Relaxed structures from a DFT study of Ti at the Σ3 (110) twist grain boundary in bcc Mo

They can include metastable forms and reference structures, such as a clean host or a free molecule. Learned potentials proposed many of the starting structures, and made any amorphous part.

A periodic cell (Mo155Ti), relaxed in r2SCAN with the first 24 atoms held:
156
Lattice="7.7178 5.4573 0 -7.7178 5.4573 0 -1.2939 -1.0299 29.1011" pbc="T T T"
Mo -3.859 4.106 0.008
Mo 3.859 4.106 0.008
Mo -3.859 6.834 0.008
Mo 3.859 6.834 0.008
Mo -1.278 2.285 0.075
Mo 1.276 3.164 0.08
Mo -1.278 5.014 0.075
Mo 6.44 5.014 0.075
Mo -6.442 5.892 0.08
Mo 1.276 5.893 0.08
Mo -1.278 7.742 0.075
Mo 1.276 8.621 0.08
Mo -3.873 1.317 26.81
Mo 1.288 2.204 26.816
Mo -3.873 4.046 26.81
Mo 3.845 4.046 26.81
Mo -6.43 4.932 26.816
Mo 1.288 4.933 26.816
Mo -3.873 6.774 26.81
Mo 1.288 7.661 26.816
Mo -1.293 0.379 26.88
Mo -1.293 3.108 26.88
Mo -1.293 5.836 26.88
Mo -1.293 8.565 26.88
Mo 0.001 1.356 2.286
Mo 2.576 2.27 2.273
Mo -2.573 3.174 2.272
Mo 0 4.084 2.286
Mo -5.143 4.999 2.273
Mo 2.575 4.999 2.273
Mo -2.573 5.903 2.272
Mo 5.145 5.902 2.272
Mo 0.001 6.813 2.285
Mo 2.575 7.728 2.273
Mo -2.573 8.632 2.272
Mo 0.001 9.541 2.286
Mo -1.287 2.264 4.501
Mo 1.289 3.168 4.5
Mo -3.858 4.081 4.495
Mo 3.86 4.081 4.496
Mo -1.286 4.992 4.501
Mo 6.431 4.992 4.501
Mo -6.429 5.897 4.501
Mo 1.289 5.896 4.5
Mo -3.857 6.809 4.495
Mo 3.86 6.809 4.495
Mo -1.287 7.721 4.501
Mo 1.289 8.625 4.5
Mo 0.002 1.345 6.728
Mo 2.576 2.256 6.731
Mo -2.574 3.166 6.73
Mo 0.001 4.075 6.729
Mo -5.14 4.983 6.73
Mo 2.577 4.984 6.729
Mo -2.575 5.895 6.73
Mo 5.144 5.895 6.73
Mo 0.001 6.803 6.729
Mo 2.576 7.711 6.73
Mo -2.575 8.623 6.729
Mo 0.001 9.531 6.729
Mo -1.286 2.256 8.961
Mo 1.29 3.156 8.957
Mo -3.858 4.068 8.962
Mo 3.861 4.069 8.965
Mo -1.286 4.982 8.959
Mo 6.431 4.982 8.959
Mo -6.43 5.885 8.959
Mo 1.288 5.884 8.959
Mo -3.855 6.797 8.965
Mo 3.86 6.797 8.962
Mo -1.287 7.71 8.958
Mo 1.288 8.613 8.957
Mo 0.003 1.334 11.172
Mo 2.575 2.247 11.189
Mo -2.574 3.145 11.18
Mo -0.003 4.066 11.183
Mo -5.141 4.975 11.181
Mo 2.577 4.978 11.187
Mo -2.573 5.882 11.183
Mo 5.148 5.88 11.188
Mo 0.001 6.794 11.176
Mo 2.576 7.705 11.185
Mo -2.571 8.608 11.189
Mo 0 9.518 11.173
Mo -1.27 2.257 13.386
Mo 1.292 3.124 13.382
Mo -3.865 4.061 13.436
Mo 3.862 4.059 13.448
Mo -1.264 4.967 13.372
Mo 6.444 4.984 13.385
Mo -6.439 5.855 13.375
Mo 1.284 5.862 13.383
Mo -1.276 7.703 13.387
Mo 1.276 8.588 13.381
Mo -3.854 6.78 13.459
Mo 3.863 6.79 13.451
Mo 0.012 1.322 15.68
Mo -2.575 2.238 15.749
Mo -5.117 3.149 15.743
Mo 0.029 4.054 15.682
Mo 2.586 5.868 15.748
Mo 0.002 6.779 15.682
Mo 0.008 9.513 15.677
Mo 2.583 3.143 15.752
Ti -2.573 5.004 15.75
Mo 5.141 4.979 15.751
Mo -5.144 5.876 15.751
Mo -2.576 7.733 15.755
Mo -1.276 0.408 17.946
Mo -1.283 3.146 17.93
Mo -6.43 4.969 17.943
Mo 1.289 4.966 17.944
Mo -3.849 6.777 17.944
Mo 1.289 7.696 17.941
Mo -1.28 8.602 17.945
Mo 1.287 2.24 17.952
Mo -3.859 4.05 17.969
Mo 3.86 4.06 17.96
Mo -1.276 5.871 17.957
Mo 3.865 6.78 17.953
Mo 0 1.321 20.159
Mo -2.565 2.23 20.168
Mo -5.143 3.138 20.157
Mo 2.573 3.135 20.167
Mo 0.002 4.046 20.164
Mo -2.567 4.961 20.168
Mo 5.15 4.962 20.166
Mo -5.148 5.869 20.172
Mo 2.57 5.868 20.166
Mo 0 6.777 20.152
Mo -2.571 7.692 20.167
Mo 0.003 9.503 20.159
Mo -1.286 0.403 22.403
Mo -3.859 1.318 22.392
Mo 1.282 2.22 22.398
Mo -1.287 3.132 22.402
Mo -3.859 4.045 22.395
Mo 3.859 4.046 22.396
Mo -6.433 4.948 22.39
Mo 1.28 4.949 22.392
Mo -1.288 5.86 22.402
Mo -3.858 6.774 22.396
Mo 1.282 7.677 22.398
Mo -1.286 8.589 22.4
Mo -0.005 1.309 24.616
Mo -2.574 2.213 24.618
Mo -5.15 3.129 24.606
Mo 2.567 3.13 24.606
Mo -7.724 4.039 24.621
Mo -0.006 4.039 24.619
Mo -2.574 4.942 24.616
Mo 5.144 4.943 24.616
Mo -5.15 5.857 24.608
Mo 2.568 5.856 24.61
Mo -0.006 6.767 24.617
Mo -2.574 7.671 24.619

A periodic cell (Mo155Ti), relaxed in r2SCAN with the first 24 atoms held:
156
Lattice="7.7178 5.4573 0 -7.7178 5.4573 0 -1.2939 -1.0299 29.1011" pbc="T T T"
Mo -3.859 4.106 0.008
Mo 3.859 4.106 0.008
Mo -3.859 6.834 0.008
Mo 3.859 6.834 0.008
Mo -1.278 2.285 0.075
Mo 1.276 3.164 0.08
Mo -1.278 5.014 0.075
Mo 6.44 5.014 0.075
Mo -6.442 5.892 0.08
Mo 1.276 5.893 0.08
Mo -1.278 7.742 0.075
Mo 1.276 8.621 0.08
Mo -3.873 1.317 26.81
Mo 1.288 2.204 26.816
Mo -3.873 4.046 26.81
Mo 3.845 4.046 26.81
Mo -6.43 4.932 26.816
Mo 1.288 4.933 26.816
Mo -3.873 6.774 26.81
Mo 1.288 7.661 26.816
Mo -1.293 0.379 26.88
Mo -1.293 3.108 26.88
Mo -1.293 5.836 26.88
Mo -1.293 8.565 26.88
Mo 0 1.362 2.288
Mo 2.575 2.276 2.272
Mo -2.574 3.18 2.273
Mo 0 4.09 2.286
Mo -5.143 5.005 2.273
Mo 2.575 5.006 2.273
Mo -2.573 5.909 2.27
Mo 5.144 5.909 2.272
Mo 0 6.819 2.287
Mo 2.574 7.733 2.27
Mo -2.574 8.637 2.273
Mo 0 9.548 2.286
Mo -1.287 2.276 4.502
Mo 1.287 3.18 4.5
Mo -3.859 4.092 4.491
Mo 3.859 4.092 4.494
Mo -1.288 5.003 4.503
Mo 6.43 5.004 4.501
Mo -6.431 5.909 4.501
Mo 1.288 5.909 4.5
Mo -3.861 6.82 4.497
Mo 3.86 6.822 4.497
Mo -1.288 7.733 4.5
Mo 1.288 8.639 4.502
Mo -0.001 1.364 6.729
Mo 2.575 2.276 6.728
Mo -2.574 3.183 6.738
Mo 0.001 4.095 6.728
Mo -5.145 5.002 6.739
Mo 2.575 5.002 6.731
Mo -2.578 5.91 6.73
Mo 5.141 5.909 6.726
Mo -0.001 6.821 6.73
Mo 2.576 7.732 6.732
Mo -2.576 8.641 6.729
Mo -0.002 9.548 6.728
Mo -1.296 2.278 8.945
Mo -6.425 5.909 8.945
Mo 1.284 3.178 8.967
Mo -3.861 4.093 8.967
Mo 3.857 4.093 8.956
Mo -1.289 5.009 8.96
Mo 6.431 5.008 8.967
Mo 1.289 5.913 8.956
Mo -3.859 6.822 8.963
Mo 3.856 6.822 8.963
Mo -1.292 7.731 8.957
Mo 1.286 8.635 8.959
Ti -0.002 1.365 11.171
Mo 2.585 2.284 11.18
Mo -2.569 3.173 11.186
Mo -0.005 4.107 11.172
Mo -5.153 5.013 11.186
Mo 2.579 5.012 11.187
Mo -2.578 5.909 11.187
Mo 5.13 5.902 11.181
Mo -0.002 6.824 11.173
Mo 2.574 7.733 11.188
Mo -2.583 8.632 11.187
Mo 0.002 9.539 11.171
Mo -1.29 2.284 13.391
Mo 1.27 3.158 13.37
Mo -1.277 5.024 13.379
Mo 6.445 5.038 13.367
Mo -6.431 5.913 13.395
Mo 1.277 5.901 13.388
Mo -1.28 7.751 13.383
Mo 1.274 8.629 13.384
Mo -3.861 4.08 13.451
Mo 3.856 4.079 13.458
Mo -3.858 6.808 13.451
Mo 3.855 6.808 13.452
Mo -0.005 1.314 15.681
Mo -2.588 2.223 15.746
Mo -5.145 3.102 15.75
Mo 2.572 3.101 15.746
Mo -0.003 4.041 15.682
Mo -2.584 4.944 15.742
Mo 5.135 4.944 15.739
Mo -0.005 6.771 15.682
Mo -2.588 7.673 15.747
Mo -0.007 9.501 15.682
Mo -5.141 5.822 15.75
Mo 2.577 5.831 15.755
Mo -1.292 0.389 17.941
Mo 1.281 2.212 17.941
Mo -1.289 3.116 17.943
Mo -6.44 4.943 17.943
Mo 1.279 4.941 17.943
Mo -1.29 5.845 17.943
Mo 1.278 7.671 17.943
Mo -1.29 8.574 17.943
Mo -3.863 4.027 17.954
Mo 3.855 4.027 17.953
Mo -3.862 6.756 17.954
Mo 3.855 6.755 17.955
Mo -0.007 1.301 20.159
Mo -2.575 2.213 20.166
Mo -5.152 3.116 20.165
Mo 2.566 3.116 20.165
Mo -0.006 4.029 20.158
Mo -2.575 4.942 20.166
Mo 5.143 4.941 20.166
Mo -5.152 5.845 20.165
Mo 2.566 5.845 20.165
Mo -0.007 6.758 20.159
Mo -2.575 7.67 20.165
Mo -0.007 9.487 20.158
Mo -1.291 0.39 22.401
Mo -3.864 1.303 22.395
Mo 1.277 2.207 22.394
Mo -1.291 3.119 22.401
Mo -3.864 4.032 22.396
Mo 3.854 4.032 22.395
Mo -6.441 4.935 22.395
Mo 1.277 4.935 22.394
Mo -1.291 5.848 22.401
Mo -3.864 6.761 22.395
Mo 1.277 7.664 22.394
Mo -1.292 8.576 22.401
Mo -0.008 1.303 24.617
Mo -2.576 2.206 24.617
Mo -5.153 3.121 24.606
Mo 2.565 3.122 24.607
Mo -7.726 4.032 24.617
Mo -0.008 4.032 24.617
Mo -2.577 4.935 24.617
Mo 5.141 4.935 24.617
Mo -5.153 5.85 24.606
Mo 2.565 5.85 24.606
Mo -0.008 6.761 24.617
Mo -2.577 7.664 24.617

A periodic cell (Mo155Ti), relaxed in r2SCAN with the first 24 atoms held:
156
Lattice="7.7178 5.4573 0 -7.7178 5.4573 0 -1.2939 -1.0299 29.1011" pbc="T T T"
Mo -3.859 4.106 0.008
Mo 3.859 4.106 0.008
Mo -3.859 6.834 0.008
Mo 3.859 6.834 0.008
Mo -1.278 2.285 0.075
Mo 1.276 3.164 0.08
Mo -1.278 5.014 0.075
Mo 6.44 5.014 0.075
Mo -6.442 5.892 0.08
Mo 1.276 5.893 0.08
Mo -1.278 7.742 0.075
Mo 1.276 8.621 0.08
Mo -3.873 1.317 26.81
Mo 1.288 2.204 26.816
Mo -3.873 4.046 26.81
Mo 3.845 4.046 26.81
Mo -6.43 4.932 26.816
Mo 1.288 4.933 26.816
Mo -3.873 6.774 26.81
Mo 1.288 7.661 26.816
Mo -1.293 0.379 26.88
Mo -1.293 3.108 26.88
Mo -1.293 5.836 26.88
Mo -1.293 8.565 26.88
Mo 0 1.364 2.286
Mo 2.574 2.279 2.272
Mo -2.574 3.182 2.273
Mo 0 4.093 2.285
Mo -5.143 5.007 2.273
Mo 2.574 5.007 2.273
Mo -2.574 5.911 2.273
Mo 5.144 5.911 2.272
Mo 0 6.821 2.286
Mo 2.575 7.736 2.273
Mo -2.574 8.64 2.273
Mo 0 9.55 2.285
Mo -1.288 2.28 4.501
Mo 1.287 3.184 4.501
Mo -3.859 4.096 4.495
Mo 3.858 4.096 4.496
Mo -1.288 5.009 4.502
Mo 6.429 5.008 4.502
Mo -6.431 5.912 4.5
Mo 1.287 5.912 4.5
Mo -3.859 6.825 4.496
Mo 3.858 6.825 4.496
Mo -1.288 7.738 4.501
Mo 1.287 8.641 4.501
Mo -0.002 1.37 6.731
Mo 2.573 2.278 6.731
Mo -2.578 3.19 6.73
Mo -0.002 4.098 6.73
Mo -5.144 5.007 6.732
Mo 2.574 5.008 6.731
Mo -2.577 5.919 6.727
Mo 5.141 5.919 6.729
Mo -0.002 6.827 6.731
Mo 2.573 7.735 6.729
Mo -2.578 8.647 6.729
Mo -0.002 9.556 6.73
Mo -1.289 2.284 8.96
Mo 1.285 3.189 8.957
Mo -3.862 4.1 8.96
Mo 3.856 4.101 8.963
Mo -1.291 5.012 8.961
Mo 6.428 5.013 8.959
Mo -6.433 5.918 8.959
Mo 1.285 5.917 8.957
Mo -3.863 6.828 8.966
Mo 3.857 6.831 8.966
Mo -1.29 7.742 8.958
Mo 1.286 8.648 8.961
Mo -0.003 1.376 11.171
Mo 2.572 2.288 11.185
Mo -2.576 3.188 11.193
Mo -0.003 4.105 11.174
Mo -5.15 5.016 11.196
Mo 2.569 5.014 11.185
Mo -2.578 5.918 11.185
Mo 5.138 5.916 11.185
Mo -0.003 6.834 11.174
Mo 2.571 7.743 11.186
Mo -2.576 8.648 11.186
Mo -0.004 9.561 11.174
Mo -1.282 2.304 13.382
Mo 1.271 3.182 13.388
Mo -3.861 4.085 13.444
Mo 3.855 4.085 13.446
Mo -1.281 5.037 13.382
Mo 6.439 5.04 13.386
Mo -6.439 5.915 13.386
Mo 1.276 5.913 13.384
Mo -3.856 6.819 13.445
Mo 3.85 6.81 13.445
Mo -1.282 7.763 13.379
Mo 1.275 8.64 13.389
Ti -0.008 1.314 15.679
Mo -2.6 2.212 15.747
Mo -5.138 3.084 15.749
Mo 2.561 3.085 15.748
Mo -0.004 4.058 15.683
Mo -2.592 4.938 15.742
Mo 5.139 4.934 15.743
Mo 2.576 5.819 15.749
Mo -0.007 6.767 15.683
Mo -2.59 7.663 15.742
Mo -0.009 9.478 15.684
Mo -5.13 5.812 15.753
Mo -1.288 3.103 17.936
Mo -6.444 4.94 17.935
Mo 1.275 4.938 17.943
Mo -1.295 5.842 17.946
Mo 1.281 7.66 17.946
Mo -1.289 8.562 17.943
Mo -1.296 0.38 17.953
Mo 1.281 2.206 17.952
Mo -3.864 4.019 17.961
Mo 3.854 4.019 17.952
Mo -3.863 6.746 17.955
Mo 3.852 6.748 17.955
Mo -0.008 1.295 20.163
Mo -2.578 2.211 20.17
Mo -5.154 3.111 20.165
Mo 2.562 3.109 20.158
Mo -0.01 4.026 20.16
Mo -2.576 4.935 20.166
Mo 5.143 4.937 20.159
Mo -5.152 5.835 20.169
Mo 2.566 5.837 20.166
Mo -0.008 6.752 20.16
Mo -2.578 7.667 20.167
Mo -0.006 9.479 20.16
Mo -1.292 0.387 22.401
Mo -3.863 1.298 22.392
Mo 1.276 2.203 22.394
Mo -1.292 3.116 22.401
Mo -3.864 4.028 22.398
Mo 3.853 4.028 22.399
Mo -6.441 4.931 22.395
Mo 1.277 4.93 22.392
Mo -1.292 5.844 22.402
Mo -3.866 6.758 22.392
Mo 1.277 7.66 22.396
Mo -1.293 8.574 22.398
Mo -0.009 1.301 24.616
Mo -2.577 2.204 24.619
Mo -5.153 3.119 24.606
Mo 2.565 3.119 24.606
Mo -7.726 4.03 24.618
Mo -0.009 4.03 24.618
Mo -2.578 4.934 24.617
Mo 5.141 4.933 24.617
Mo -5.153 5.849 24.608
Mo 2.564 5.849 24.61
Mo -0.009 6.759 24.616
Mo -2.576 7.661 24.62

A periodic cell (Mo155Ti), relaxed in r2SCAN with the first 24 atoms held:
156
Lattice="7.7178 5.4573 0 -7.7178 5.4573 0 -1.2939 -1.0299 29.1011" pbc="T T T"
Mo -3.859 4.106 0.008
Mo 3.859 4.106 0.008
Mo -3.859 6.834 0.008
Mo 3.859 6.834 0.008
Mo -1.278 2.285 0.075
Mo 1.276 3.164 0.08
Mo -1.278 5.014 0.075
Mo 6.44 5.014 0.075
Mo -6.442 5.892 0.08
Mo 1.276 5.893 0.08
Mo -1.278 7.742 0.075
Mo 1.276 8.621 0.08
Mo -3.873 1.317 26.81
Mo 1.288 2.204 26.816
Mo -3.873 4.046 26.81
Mo 3.845 4.046 26.81
Mo -6.43 4.932 26.816
Mo 1.288 4.933 26.816
Mo -3.873 6.774 26.81
Mo 1.288 7.661 26.816
Mo -1.293 0.379 26.88
Mo -1.293 3.108 26.88
Mo -1.293 5.836 26.88
Mo -1.293 8.565 26.88
Mo 0 1.362 2.286
Mo 2.575 2.277 2.273
Mo -2.574 3.18 2.272
Mo 0 4.091 2.286
Mo -5.143 5.005 2.273
Mo 2.575 5.005 2.273
Mo -2.574 5.909 2.273
Mo 5.144 5.909 2.273
Mo 0 6.819 2.286
Mo 2.575 7.734 2.273
Mo -2.574 8.638 2.273
Mo 0 9.548 2.286
Mo -1.288 2.276 4.501
Mo 1.287 3.18 4.5
Mo -3.859 4.093 4.496
Mo 3.858 4.093 4.496
Mo -1.288 5.005 4.501
Mo 6.43 5.005 4.501
Mo -6.43 5.909 4.501
Mo 1.287 5.909 4.501
Mo -3.859 6.822 4.496
Mo 3.859 6.821 4.495
Mo -1.288 7.734 4.502
Mo 1.287 8.638 4.5
Mo -0.001 1.364 6.73
Mo 2.574 2.273 6.731
Mo -2.577 3.184 6.729
Mo -0.001 4.093 6.731
Mo -5.143 5.002 6.731
Mo 2.574 5.002 6.731
Mo -2.576 5.913 6.729
Mo 5.141 5.913 6.729
Mo -0.001 6.822 6.73
Mo 2.574 7.731 6.731
Mo -2.577 8.642 6.729
Mo -0.001 9.55 6.73
Mo -1.289 2.277 8.96
Mo 1.286 3.182 8.958
Mo -3.86 4.094 8.965
Mo 3.856 4.093 8.965
Mo -1.29 5.006 8.959
Mo 6.428 5.006 8.959
Mo -6.432 5.91 8.958
Mo 1.285 5.91 8.959
Mo -3.861 6.822 8.964
Mo 3.857 6.822 8.964
Mo -1.29 7.735 8.959
Mo 1.286 8.639 8.959
Mo -0.003 1.367 11.172
Mo 2.57 2.276 11.189
Mo -2.577 3.182 11.188
Mo -0.002 4.096 11.175
Mo -5.145 5.006 11.187
Mo 2.572 5.005 11.188
Mo -2.575 5.911 11.189
Mo 5.141 5.91 11.187
Mo -0.002 6.824 11.173
Mo 2.571 7.734 11.187
Mo -2.578 8.638 11.187
Mo -0.003 9.553 11.174
Mo -1.276 2.296 13.377
Mo 1.278 3.17 13.389
Mo -3.859 4.08 13.45
Mo 3.855 4.078 13.45
Mo -1.281 5.025 13.384
Mo 6.438 5.025 13.382
Mo -6.444 5.892 13.383
Mo 1.273 5.899 13.382
Mo -1.278 7.762 13.381
Mo 1.277 8.628 13.386
Mo -3.861 6.808 13.45
Mo 3.857 6.808 13.45
Mo -0.006 1.314 15.68
Mo -2.582 2.212 15.741
Mo -0.004 4.043 15.674
Mo 5.132 4.943 15.745
Mo -5.154 5.845 15.74
Mo 2.574 5.835 15.748
Mo -0.001 6.771 15.68
Mo -2.573 7.659 15.734
Mo -0.003 9.499 15.681
Mo -5.14 3.104 15.752
Mo 2.581 3.09 15.764
Mo -2.589 4.956 15.757
Mo -1.286 0.388 17.943
Mo 1.267 2.223 17.949
Mo -1.281 3.111 17.942
Mo 1.273 4.949 17.942
Mo -6.429 4.951 17.943
Mo -1.273 5.837 17.949
Mo 1.278 7.672 17.943
Mo -1.296 8.566 17.943
Mo -3.865 4.015 17.955
Mo 3.861 4.041 17.956
Ti -3.86 6.758 17.956
Mo 3.857 6.756 17.955
Mo -0.007 1.301 20.161
Mo -2.571 2.21 20.168
Mo -5.15 3.114 20.164
Mo 2.569 3.113 20.157
Mo -0.005 4.03 20.168
Mo -2.577 4.946 20.158
Mo 5.143 4.945 20.165
Mo -5.159 5.845 20.179
Mo 2.564 5.849 20.168
Mo -0.003 6.758 20.161
Mo -2.567 7.67 20.179
Mo -0.006 9.487 20.157
Mo -1.289 0.388 22.4
Mo -3.863 1.304 22.396
Mo 1.277 2.21 22.398
Mo -1.291 3.12 22.402
Mo -3.861 4.031 22.397
Mo 3.853 4.033 22.396
Mo -6.437 4.937 22.386
Mo 1.279 4.935 22.395
Mo -1.29 5.845 22.404
Mo -3.862 6.761 22.396
Mo 1.276 7.666 22.394
Mo -1.292 8.577 22.392
Mo -0.006 1.302 24.615
Mo -2.576 2.206 24.619
Mo -5.153 3.122 24.604
Mo 2.566 3.122 24.607
Mo -7.726 4.032 24.622
Mo -0.008 4.032 24.62
Mo -2.577 4.935 24.619
Mo 5.142 4.934 24.615
Mo -5.152 5.85 24.607
Mo 2.565 5.851 24.607
Mo -0.01 6.762 24.615
Mo -2.577 7.663 24.618

A periodic cell (Mo155Ti), relaxed in r2SCAN with the first 24 atoms held:
156
Lattice="7.7178 5.4573 0 -7.7178 5.4573 0 -1.2939 -1.0299 29.1011" pbc="T T T"
Mo -3.859 4.106 0.008
Mo 3.859 4.106 0.008
Mo -3.859 6.834 0.008
Mo 3.859 6.834 0.008
Mo -1.278 2.285 0.075
Mo 1.276 3.164 0.08
Mo -1.278 5.014 0.075
Mo 6.44 5.014 0.075
Mo -6.442 5.892 0.08
Mo 1.276 5.893 0.08
Mo -1.278 7.742 0.075
Mo 1.276 8.621 0.08
Mo -3.873 1.317 26.81
Mo 1.288 2.204 26.816
Mo -3.873 4.046 26.81
Mo 3.845 4.046 26.81
Mo -6.43 4.932 26.816
Mo 1.288 4.933 26.816
Mo -3.873 6.774 26.81
Mo 1.288 7.661 26.816
Mo -1.293 0.379 26.88
Mo -1.293 3.108 26.88
Mo -1.293 5.836 26.88
Mo -1.293 8.565 26.88
Mo 0 1.359 2.283
Mo 2.575 2.275 2.273
Mo -2.573 3.178 2.272
Mo 0.001 4.088 2.287
Mo -5.142 5.003 2.272
Mo 2.575 5.004 2.27
Mo -2.573 5.907 2.274
Mo 5.144 5.907 2.273
Mo 0 6.817 2.285
Mo 2.575 7.731 2.273
Mo -2.574 8.636 2.272
Mo 0.001 9.546 2.287
Mo -1.287 2.273 4.503
Mo 1.288 3.176 4.497
Mo -3.858 4.088 4.495
Mo 3.859 4.087 4.497
Mo -1.288 5.001 4.502
Mo 6.431 5.002 4.5
Mo -6.428 5.906 4.502
Mo 1.287 5.904 4.502
Mo -3.858 6.817 4.496
Mo 3.859 6.817 4.495
Mo -1.287 7.73 4.501
Mo 1.288 8.633 4.499
Mo 0.002 1.36 6.731
Mo 2.578 2.267 6.738
Mo -2.577 3.176 6.727
Mo -0.002 4.087 6.737
Mo -5.142 4.993 6.727
Mo 2.574 4.993 6.732
Mo -2.575 5.907 6.727
Mo 5.143 5.907 6.729
Mo 0.001 6.819 6.726
Mo 2.576 7.724 6.73
Mo -2.573 8.638 6.728
Mo 0.001 9.544 6.729
Mo -1.281 4.997 8.945
Mo -3.866 6.816 8.949
Mo -1.288 2.266 8.96
Mo 1.287 3.173 8.962
Mo -3.857 4.089 8.971
Mo 3.86 4.088 8.965
Mo 6.434 5 8.958
Mo -6.431 5.902 8.956
Mo 1.289 5.901 8.957
Mo 3.856 6.81 8.962
Mo -1.289 7.723 8.967
Mo 1.288 8.63 8.951
Mo 0.002 1.357 11.174
Mo 2.583 2.26 11.185
Mo -2.574 3.158 11.181
Mo -0.01 4.091 11.174
Mo -5.156 4.989 11.183
Mo 2.573 4.995 11.188
Ti -2.574 5.895 11.182
Mo 5.142 5.899 11.186
Mo 0.012 6.818 11.171
Mo 2.567 7.72 11.187
Mo -2.574 8.635 11.185
Mo 0.007 9.549 11.175
Mo -1.276 2.281 13.377
Mo 1.278 3.159 13.382
Mo -3.854 4.084 13.441
Mo -1.273 5.008 13.393
Mo 6.442 5.013 13.382
Mo -6.44 5.889 13.386
Mo 1.275 5.887 13.385
Mo -1.283 7.732 13.371
Mo 1.277 8.617 13.391
Mo 3.858 4.074 13.451
Mo -3.867 6.803 13.465
Mo 3.856 6.801 13.45
Mo -0.006 1.317 15.678
Mo -2.584 2.224 15.743
Mo 2.576 3.109 15.749
Mo -0.007 4.05 15.67
Mo 5.132 4.951 15.747
Mo -0.001 6.776 15.685
Mo -0.004 9.502 15.68
Mo -5.138 3.112 15.75
Mo -2.589 4.955 15.751
Mo -5.145 5.841 15.754
Mo 2.577 5.838 15.751
Mo -2.581 7.682 15.75
Mo -1.289 0.394 17.942
Mo 1.278 2.222 17.941
Mo -1.289 3.123 17.942
Mo -6.437 4.948 17.942
Mo 1.281 4.948 17.942
Mo -1.287 5.85 17.942
Mo 1.281 7.678 17.942
Mo -1.288 8.58 17.943
Mo -3.861 4.034 17.953
Mo 3.856 4.034 17.955
Mo -3.862 6.764 17.956
Mo 3.856 6.762 17.954
Mo -0.006 1.306 20.159
Mo -2.574 2.218 20.166
Mo -5.151 3.121 20.165
Mo 2.566 3.122 20.166
Mo -0.006 4.035 20.159
Mo -2.574 4.947 20.166
Mo 5.143 4.947 20.166
Mo -5.152 5.85 20.165
Mo 2.566 5.851 20.165
Mo -0.006 6.763 20.159
Mo -2.574 7.676 20.166
Mo -0.006 9.492 20.159
Mo -1.291 0.394 22.401
Mo -3.863 1.307 22.395
Mo 1.278 2.21 22.394
Mo -1.291 3.122 22.401
Mo -3.863 4.035 22.395
Mo 3.855 4.035 22.395
Mo -6.44 4.939 22.394
Mo 1.277 4.939 22.395
Mo -1.291 5.851 22.401
Mo -3.863 6.764 22.396
Mo 1.278 7.667 22.394
Mo -1.291 8.58 22.401
Mo -0.008 1.305 24.617
Mo -2.577 2.208 24.617
Mo -5.153 3.123 24.606
Mo 2.565 3.124 24.607
Mo -7.725 4.034 24.617
Mo -0.008 4.034 24.617
Mo -2.576 4.937 24.618
Mo 5.141 4.937 24.618
Mo -5.152 5.852 24.607
Mo 2.565 5.852 24.606
Mo -0.008 6.762 24.618
Mo -2.577 7.665 24.618
